Relaxed surfaces of Cs6O (I4/mmm)

Miller indices refer to the conventional cell with roughly a = 6.0 Å, c = 30.0 Å. A slab's termination, or an adsorbate's site, needn't be the most stable one. Unless it was free, the lattice is the bulk crystal's, which may come from another functional.

A (110) slab (18 Cs and 3 O atoms, net moment 1 μB), relaxed in r2SCAN with the first 7 atoms held:
21
Lattice="8.7184 0 0 -4.3592 14.9248 0 0 0 27.2779" pbc="T T F"
O 4.359 0 12.549
Cs 4.359 2.714 12.549
Cs 0 5.779 12.549
Cs 4.359 9.146 12.549
Cs 0 12.211 12.549
Cs 2.18 0 14.729
Cs 6.539 0 14.729
Cs -0.01 2.283 7.299
Cs 4.369 12.642 7.299
Cs 4.332 5.82 8.343
Cs 0.028 9.105 8.343
O 0 0 8.513
Cs 2.199 0.01 10.149
Cs 2.16 14.914 10.149
Cs -0.016 2.806 16.991
Cs 4.336 5.66 17.047
Cs 0.023 9.265 17.047
Cs 4.375 12.119 16.991
O 0 0 17.372
Cs 2.111 0.005 19.061
Cs 2.248 14.92 19.061
